Relaxed surfaces of Sr5Ta4O15 (P-3m1)

Miller indices refer to the conventional cell with roughly a = 5.7 Å, c = 11.5 Å. A slab's termination, or an adsorbate's site, needn't be the most stable one. Unless it was free, the lattice is the bulk crystal's, which may come from another functional.

A (12-31) slab (90 O, 30 Sr and 24 Ta atoms), relaxed in r2SCAN+rVV10 with the first 58 atoms held:
144
Lattice="12.7916 0 0 6.2253 13.5725 0 0 0 27.7763" pbc="T T F"
Ta 8.267 7.942 11.678
O 13.104 10.399 11.739
Sr 9.518 3.849 11.844
O 11.506 12.92 11.825
O 8.383 6.101 11.854
O 13.906 6.516 11.99
Sr 16.731 13.448 12.057
O 1.868 2.664 12.26
Sr 4.98 9.45 12.26
Sr 6.021 5.452 12.463
O 8.846 12.384 12.529
Sr 7.009 1.479 12.676
O 11.246 5.98 12.695
O 14.369 12.799 12.665
O 9.648 8.501 12.781
Ta 14.485 10.957 12.842
O 12.046 2.096 12.933
O 15.166 8.905 12.913
Ta 15.444 6.998 13.06
O 3.113 5.026 13.172
O 6.225 11.812 13.172
Ta 3.573 3.055 13.284
O 3.851 1.147 13.431
O 6.971 7.957 13.41
Ta 10.757 12.667 13.502
O 9.369 1.551 13.563
O 7.771 4.072 13.649
Sr 12.008 8.573 13.668
O 10.873 10.826 13.678
O 16.396 11.241 13.814
Sr 12.996 4.6 13.88
Sr 1.245 0.602 14.084
O 4.358 7.389 14.084
Sr 8.511 10.177 14.287
O 5.111 3.536 14.353
O 10.634 3.952 14.489
Sr 9.499 6.204 14.499
O 13.736 10.705 14.519
O 12.138 13.226 14.605
O 11.43 0.058 14.737
Ta 10.75 2.11 14.666
O 14.536 6.82 14.757
Ta 17.934 11.723 14.883
O 2.49 2.965 14.996
O 5.603 9.751 14.996
Ta 6.063 7.78 15.108
O 9.461 12.682 15.234
Ta 7.022 3.82 15.326
O 6.341 5.872 15.255
O 11.859 6.276 15.387
O 7.138 1.978 15.502
O 10.261 8.797 15.473
Sr 14.498 13.298 15.492
O 12.661 2.393 15.638
Sr 15.486 9.325 15.704
Sr 3.735 5.327 15.908
O 6.848 12.114 15.908
Sr 4.776 1.33 16.111
O 17.93 11.236 8.002
O 8.202 0.622 8.235
O 6.578 3.892 8.158
O 6.273 7.28 8.357
O 9.666 3.199 8.535
Sr 11.966 4.045 8.69
O 14.834 10.798 8.766
Sr 6.923 9.704 8.899
Sr 6.155 13.335 8.88
Sr 8.265 5.466 8.979
Ta 9.487 1.445 9.183
Ta 16.568 11.088 9.327
O 4.225 8.956 9.438
O 13.297 6.018 9.466
O 16.511 13.073 9.49
O 5.425 1.578 9.638
O 1.373 2.329 9.634
O 4.654 5.22 9.626
Ta 5.737 3.427 9.671
Ta 4.98 7.175 9.658
O 8.2 12.003 9.756
O 11.501 1.777 9.942
O 10.552 5.546 9.932
O 8.834 8.358 9.956
Sr 13.526 12.767 9.975
Sr 14.329 8.669 10.303
O 5.635 11.312 10.541
Sr 2.336 4.767 10.588
Sr 3.37 0.854 10.729
O 7.131 3.859 10.821
O 11.889 8.154 10.838
O 8.694 1.469 10.853
Ta 11.981 6.29 10.937
O 6.243 7.583 10.967
Sr 10.589 10.185 11.113
Ta 12.998 2.255 11.189
O 12.554 4.107 11.153
O 15.876 10.912 11.216
O 0.545 0.231 11.345
O 3.625 7.058 11.264
O 4.449 3.238 11.547
Ta 7.293 11.848 11.461
O 7.635 9.961 11.737
O 13.122 8.72 16.235
O 7.537 8.298 16.263
Sr 12.119 10.994 16.332
O 9.997 1.765 16.409
O 13.84 4.8 16.453
O 8.347 4.406 16.553
Ta 13.267 6.894 16.591
O 17.067 11.455 16.579
O 4.833 7.627 16.687
Ta 14.139 2.983 16.879
O 5.564 3.712 16.902
Ta 8.675 12.589 16.902
O 1.687 0.761 17.005
Sr 11.202 4.586 17.183
Ta 9.596 8.856 17.207
O 14.385 11.391 17.157
Sr 11.874 0.542 17.421
O 8.538 10.621 17.363
O 6.579 0.179 17.487
O 15.18 7.198 17.473
Sr 6.119 10.013 17.576
O 3.081 3.349 17.685
O 10.214 12.986 17.813
O 9.384 7.184 17.932
Sr 8.118 2.168 18.104
Sr 7.24 6.163 18.072
O 12.36 6.518 18.113
O 11 9.621 18.108
O 12.844 2.823 18.188
Ta 4.084 7.56 18.406
O 16.495 9.505 18.427
Ta 15.632 11.302 18.526
Ta 4.884 3.717 18.648
O 4.316 5.627 18.776
O 16.534 12.878 18.847
O 5.794 7.963 19.069
Ta 5.795 0.211 19.213
O 4.73 1.89 19.203
O 6.603 4.031 19.252
O 7.244 0.948 19.974
Sr 12.425 10.054 19.982
O 14.6 10.864 19.952
O 11.705 12.199 20.087
